Relaxed crystal structures

B5H9 (I4mm), relaxed in r2SCAN+D4:
{"group": "I4mm", "cell": {"a": 7.06, "c": 5.211}, "sites": [["B", "2a", 0, 0, 0], ["B", "8d", 0.1787, 0, 0.2152], ["H", "2a", 0, 0, 0.7733], ["H", "8c", 0.1349, 0.1349, 0.3873], ["H", "8d", 0.3449, 0, 0.189]]}
